Relaxed structures: I4/mmm Na2HgO2(001) on P-1 HfZrO4(001) [baddeleyite (001)]

5 cells of Na2HgO2(001) on 2 of HfZrO4(001), with [120] along [1-10]; the film is strained by −1.9% and −3.4% in the plane and +0.8% along its normal. The learned potential PET-MAD placed the film on the substrate, for up to three pairs of terminations. DFT then relaxed up to 6 Å on each side of the interface, with the rest of the substrate held and the rest of the film rigid, and the same atoms of each slab alone.

The interface (16 Hf, 15 Hg, 30 Na, 94 O and 16 Zr atoms), relaxed in r2SCAN+rVV10:
171
Lattice="-5.1058 5.1936 0 -5.1307 -5.1936 0 0 0 53.76" pbc="T T F"
O -7.438 -1.474 6.556
O -2.32 -1.474 6.556
O -5.143 -4.119 6.899
O -5.13 1.075 6.899
Zr -8.68 -0.184 7.452
Zr -3.561 -0.184 7.452
Hf -6.309 -2.714 7.733
Hf -6.297 2.479 7.733
O -4.774 -1.516 8.215
O -4.761 3.677 8.215
O -7.875 1.356 8.622
O -2.757 1.356 8.622
O -7.499 -1.195 9.126
O -2.381 -1.195 9.126
O -5.559 -3.468 9.663
O -5.547 1.725 9.663
Hf -3.865 -2.338 10.038
Hf -3.852 2.856 10.038
Zr -6.73 0.26 10.419
Zr -1.612 0.26 10.419
O -5.064 -0.885 10.783
O -5.051 4.308 10.783
O -8.319 1.36 11.379
O -3.2 1.36 11.379
O -7.856 -1.332 11.688
O -2.737 -1.332 11.688
O -6.02 0.894 12.374
O -0.902 0.894 12.374
Zr -9.411 -0.194 12.649
Zr -4.292 -0.194 12.649
Hf -7.201 -2.783 13.077
Hf -7.189 2.41 13.077
O -5.474 -1.713 13.354
O -5.461 3.48 13.354
O -8.753 1.296 14.058
O -3.635 1.296 14.058
O -8.27 -1.251 14.274
O -3.152 -1.251 14.274
O -6.444 -3.435 14.977
O -6.431 1.758 14.977
Hf -4.716 -2.366 15.255
Hf -4.704 2.828 15.255
Zr -7.612 0.239 15.682
Zr -2.494 0.239 15.682
O -5.885 -0.85 15.958
O -5.872 4.344 15.958
O -4.086 -3.826 16.67
O -4.074 1.368 16.67
O -8.694 -1.334 16.886
O -3.575 -1.334 16.886
O -6.883 0.883 17.598
O -1.764 0.883 17.598
Zr -5.155 -0.206 17.873
Zr -5.142 4.988 17.873
Hf -2.945 -2.794 18.301
Hf -2.933 2.399 18.301
O -6.336 -1.725 18.578
O -6.324 3.469 18.578
O -4.51 -3.909 19.282
O -4.497 1.284 19.282
O -4.014 -1.262 19.498
O -4.002 3.932 19.498
O -7.294 1.747 20.201
O -2.175 1.747 20.201
Hf -5.579 -2.377 20.479
Hf -5.566 2.817 20.479
Zr -8.475 0.228 20.906
Zr -3.357 0.228 20.906
O -6.747 -0.861 21.182
O -1.629 -0.861 21.182
O -4.946 -3.854 21.865
O -4.918 1.355 21.876
O -4.431 -1.361 22.068
O -4.439 3.858 22.208
O -7.701 0.908 22.767
O -2.617 0.934 22.855
Zr -5.995 -0.204 23.079
Zr -0.92 -0.214 23.133
Hf -3.809 -2.829 23.459
Hf -3.792 2.406 23.629
O -2.111 -1.719 23.826
O -7.294 -1.564 23.962
O -5.353 -3.886 24.404
O -5.347 1.262 24.449
O -4.78 -1.29 24.608
O -4.981 3.965 24.979
O -8.109 1.527 25.432
Hf -6.319 -2.462 25.642
O -3.025 1.817 25.575
Hf -6.677 2.886 25.79
Zr -4.439 0.242 26.11
Zr -9.343 0.202 26.305
O -2.761 -0.949 26.692
O -5.982 -0.903 26.81
O -5.583 -3.779 27.022
O -5.547 1.813 27.005
O -8.799 -0.548 28.045
Na -6.347 0.287 28.692
Na -2.223 1.789 28.69
Na -5.638 2.99 28.934
Na -4.74 -3.642 29.104
Na -3.322 -0.994 29.105
O -4.25 1.196 29.514
O -7.688 2.01 29.601
O -5.963 -1.79 29.661
O -1.173 -0.101 29.653
Hg -8.561 -0.823 30.17
Hg -4.292 1.195 31.49
Hg -5.738 -1.863 31.613
Hg -1.235 -0.019 31.612
Hg -7.593 2.059 31.572
O -8.47 -0.967 32.181
O -4.376 1.178 33.487
O -5.519 -1.937 33.59
O -1.278 0.046 33.596
O -7.518 2.121 33.555
Na -4.472 -3.988 33.807
Na -6.421 0.142 33.794
Na -2.34 2.1 33.811
Na -5.453 3.166 33.761
Na -3.406 -0.949 33.872
Na -5.448 -1.982 35.828
Na -8.516 -0.943 35.828
Na -1.348 0.095 35.828
Na -4.417 1.134 35.828
Na -7.485 2.173 35.828
O -4.429 -4.06 36.213
O -3.398 -0.944 36.213
O -6.467 0.095 36.213
O -2.367 2.172 36.213
O -5.435 3.211 36.213
Hg -4.429 -4.062 38.212
Hg -3.398 -0.945 38.212
Hg -6.466 0.093 38.212
Hg -2.367 2.171 38.212
Hg -5.435 3.209 38.212
O -4.429 -4.06 40.211
O -3.398 -0.944 40.211
O -6.467 0.095 40.211
O -2.367 2.172 40.211
O -5.436 3.211 40.211
Na -5.448 -1.982 40.597
Na -8.516 -0.943 40.597
Na -1.348 0.095 40.597
Na -4.417 1.134 40.597
Na -7.485 2.173 40.597
Na -4.429 -4.06 42.534
Na -3.398 -0.944 42.534
Na -6.467 0.095 42.534
Na -2.367 2.173 42.534
Na -5.436 3.211 42.534
O -5.449 -1.982 42.905
O -8.517 -0.944 42.905
O -1.349 0.095 42.905
O -4.418 1.134 42.905
O -7.486 2.172 42.905
Hg -5.444 -1.984 44.89
Hg -8.512 -0.945 44.89
Hg -1.344 0.094 44.89
Hg -4.412 1.133 44.89
Hg -7.481 2.171 44.89
O -5.439 -1.983 46.885
O -8.508 -0.945 46.885
O -1.34 0.094 46.885
O -4.408 1.133 46.885
O -7.476 2.171 46.885
Na -4.423 -4.06 47.223
Na -3.392 -0.944 47.223
Na -6.46 0.095 47.223
Na -2.361 2.172 47.223
Na -5.429 3.211 47.223

The strained slab of I4/mmm Na2HgO2(001) alone (15 Hg, 30 Na and 30 O atoms), relaxed in r2SCAN+rVV10:
75
Lattice="-5.1058 5.1936 0 -5.1307 -5.1936 0 0 0 32" pbc="T T F"
Na -4.428 -4.058 6.969
Na -3.396 -0.941 6.969
Na -6.464 0.097 6.97
Na -2.364 2.175 6.97
Na -5.433 3.213 6.969
O -5.445 -1.98 7.322
O -8.514 -0.942 7.323
O -1.345 0.097 7.322
O -4.414 1.136 7.323
O -7.482 2.174 7.322
Hg -5.448 -1.981 9.306
Hg -8.516 -0.942 9.307
Hg -1.348 0.096 9.306
Hg -4.417 1.135 9.307
Hg -7.485 2.174 9.306
O -5.451 -1.982 11.285
O -8.519 -0.943 11.286
O -1.351 0.095 11.285
O -4.42 1.134 11.286
O -7.488 2.173 11.285
Na -4.432 -4.06 11.679
Na -3.401 -0.943 11.679
Na -6.469 0.095 11.68
Na -2.37 2.173 11.68
Na -5.438 3.211 11.68
Na -5.45 -1.981 13.617
Na -8.519 -0.942 13.617
Na -1.351 0.096 13.617
Na -4.419 1.135 13.617
Na -7.488 2.174 13.617
O -4.432 -4.059 14.003
O -3.401 -0.942 14.003
O -6.469 0.096 14.003
O -2.37 2.174 14.003
O -5.438 3.212 14.003
Hg -4.432 -4.06 16.002
Hg -3.4 -0.944 16.002
Hg -6.469 0.095 16.002
Hg -2.369 2.172 16.002
Hg -5.438 3.211 16.002
O -4.432 -4.058 18.001
O -3.401 -0.942 18.001
O -6.469 0.096 18.001
O -2.37 2.174 18.001
O -5.438 3.213 18.001
Na -5.45 -1.981 18.387
Na -8.519 -0.942 18.387
Na -1.351 0.097 18.387
Na -4.419 1.135 18.387
Na -7.488 2.174 18.387
Na -4.432 -4.058 20.324
Na -3.401 -0.942 20.324
Na -6.469 0.097 20.324
Na -2.37 2.174 20.324
Na -5.438 3.213 20.324
O -5.451 -1.981 20.695
O -8.52 -0.942 20.695
O -1.352 0.096 20.695
O -4.42 1.135 20.695
O -7.489 2.174 20.695
Hg -5.446 -1.982 22.68
Hg -8.515 -0.943 22.68
Hg -1.347 0.095 22.68
Hg -4.415 1.134 22.68
Hg -7.484 2.173 22.68
O -5.442 -1.982 24.675
O -8.51 -0.943 24.675
O -1.342 0.095 24.675
O -4.411 1.134 24.675
O -7.479 2.173 24.675
Na -4.425 -4.059 25.012
Na -3.394 -0.943 25.012
Na -6.463 0.096 25.012
Na -2.363 2.173 25.012
Na -5.432 3.212 25.012

The interface (16 Hf, 15 Hg, 30 Na, 94 O and 16 Zr atoms), relaxed in r2SCAN+rVV10:
171
Lattice="-5.1058 5.1936 0 -5.1307 -5.1936 0 0 0 53.76" pbc="T T F"
O -7.01 -1.061 6.547
O -1.892 -1.061 6.547
O -4.662 -3.581 6.867
O -4.649 1.612 6.867
Hf -3.125 -2.327 7.471
Hf -3.113 2.866 7.471
Zr -5.858 0.219 7.675
Zr -0.74 0.219 7.675
O -4.362 -1.016 8.211
O -4.349 4.178 8.211
O -7.433 1.336 8.607
O -2.315 1.336 8.607
O -7.093 -1.351 9.129
O -1.974 -1.351 9.129
O -5.138 -4.221 9.646
O -5.126 0.973 9.646
Zr -8.574 -0.189 10.04
Zr -3.456 -0.189 10.04
Hf -6.318 -2.779 10.423
Hf -6.305 2.415 10.423
O -4.654 -1.647 10.787
O -4.642 3.546 10.787
O -7.881 1.329 11.373
O -2.763 1.329 11.373
O -7.433 -1.22 11.69
O -2.314 -1.22 11.69
O -5.581 -3.424 12.361
O -5.569 1.769 12.361
Hf -3.854 -2.354 12.638
Hf -3.841 2.839 12.638
Zr -6.75 0.25 13.066
Zr -1.632 0.25 13.066
O -5.022 -0.838 13.341
O -5.01 4.355 13.341
O -8.329 1.379 14.054
O -3.211 1.379 14.054
O -7.831 -1.323 14.27
O -2.713 -1.323 14.27
O -6.02 0.894 14.982
O -0.902 0.894 14.982
Zr -9.411 -0.194 15.257
Zr -4.292 -0.194 15.257
Hf -7.201 -2.783 15.685
Hf -7.189 2.41 15.685
O -5.474 -1.713 15.962
O -5.461 3.48 15.962
O -8.753 1.296 16.666
O -3.635 1.296 16.666
O -8.27 -1.251 16.882
O -3.152 -1.251 16.882
O -6.444 -3.435 17.585
O -6.431 1.758 17.585
Hf -4.716 -2.366 17.862
Hf -4.704 2.828 17.862
Zr -7.612 0.239 18.29
Zr -2.494 0.239 18.29
O -5.885 -0.85 18.565
O -5.872 4.344 18.565
O -4.086 -3.826 19.278
O -4.074 1.368 19.278
O -8.694 -1.334 19.494
O -3.575 -1.334 19.494
O -6.883 0.883 20.206
O -1.764 0.883 20.206
Zr -5.155 -0.206 20.481
Zr -5.142 4.988 20.481
Hf -2.945 -2.794 20.909
Hf -2.933 2.399 20.909
O -6.336 -1.725 21.186
O -6.324 3.469 21.186
O -4.497 -3.913 21.879
O -4.488 1.287 21.855
O -4.006 -1.248 22.07
O -4.02 3.924 22.2
O -7.282 1.683 22.826
O -2.142 1.707 22.768
Hf -5.579 -2.37 23.076
Hf -5.583 2.795 23.107
Zr -3.335 0.226 23.461
Zr -8.498 0.231 23.612
O -6.861 -1.006 23.94
O -1.642 -0.916 23.854
O -4.965 -3.823 24.447
O -4.884 1.31 24.382
O -4.367 -1.316 24.608
O -4.502 3.797 25.023
O -7.76 0.86 25.541
O -2.532 1.022 25.454
Zr -5.928 -0.07 25.647
Zr -1.116 -0.375 25.847
Hf -4.086 -2.803 26.097
Hf -3.714 2.366 26.292
O -2.417 -1.674 26.727
O -5.614 -1.643 26.808
O -5.13 -4.4 27.01
O -5.117 1.245 26.988
O -3.159 3.05 28.053
Na -5.455 -0.72 28.848
Na -9.039 0.28 28.81
Na -1.447 1.052 28.826
Na -5.218 2.014 29.038
Na -2.706 -1.819 29.124
O -4.867 -2.789 29.603
O -3.552 0.41 29.626
O -7.022 0.798 29.613
O -5.652 4.162 29.635
Hg -7.996 -2.021 30.169
Hg -4.894 -2.878 31.568
Hg -3.653 0.266 31.586
Hg -6.978 0.932 31.578
Hg -5.703 4.201 31.6
O -7.829 -1.928 32.172
O -4.886 -2.965 33.562
O -3.747 0.163 33.57
O -6.902 1.089 33.563
O -5.758 4.22 33.585
Na -5.797 -0.899 33.786
Na -8.95 0.175 33.821
Na -1.695 1.098 33.809
Na -4.862 2.143 33.794
Na -2.77 -1.973 33.882
Na -4.821 -3.007 35.837
Na -7.89 -1.969 35.837
Na -3.79 0.109 35.837
Na -6.859 1.147 35.837
Na -5.828 4.264 35.837
O -2.772 -1.969 36.223
O -5.84 -0.93 36.223
O -8.909 0.109 36.223
O -1.74 1.147 36.223
O -4.809 2.186 36.223
Hg -2.771 -1.971 38.222
Hg -5.84 -0.932 38.222
Hg -8.908 0.107 38.222
Hg -1.74 1.146 38.222
Hg -4.809 2.184 38.222
O -2.772 -1.969 40.221
O -5.84 -0.93 40.221
O -8.909 0.109 40.221
O -1.741 1.147 40.221
O -4.809 2.186 40.221
Na -4.821 -3.007 40.607
Na -7.89 -1.969 40.607
Na -3.79 0.109 40.607
Na -6.859 1.147 40.607
Na -5.828 4.264 40.607
Na -2.772 -1.969 42.544
Na -5.84 -0.93 42.544
Na -8.909 0.109 42.544
Na -1.74 1.147 42.544
Na -4.809 2.186 42.544
O -4.822 -3.008 42.915
O -7.891 -1.969 42.915
O -3.791 0.108 42.915
O -6.859 1.147 42.915
O -5.828 4.263 42.915
Hg -4.817 -3.009 44.9
Hg -7.886 -1.97 44.9
Hg -3.786 0.107 44.9
Hg -6.854 1.146 44.9
Hg -5.823 4.262 44.9
O -4.813 -3.009 46.895
O -7.881 -1.97 46.895
O -3.781 0.108 46.895
O -6.85 1.146 46.895
O -5.819 4.262 46.895
Na -2.765 -1.969 47.233
Na -5.834 -0.93 47.233
Na -8.902 0.108 47.233
Na -1.734 1.147 47.233
Na -4.803 2.186 47.233
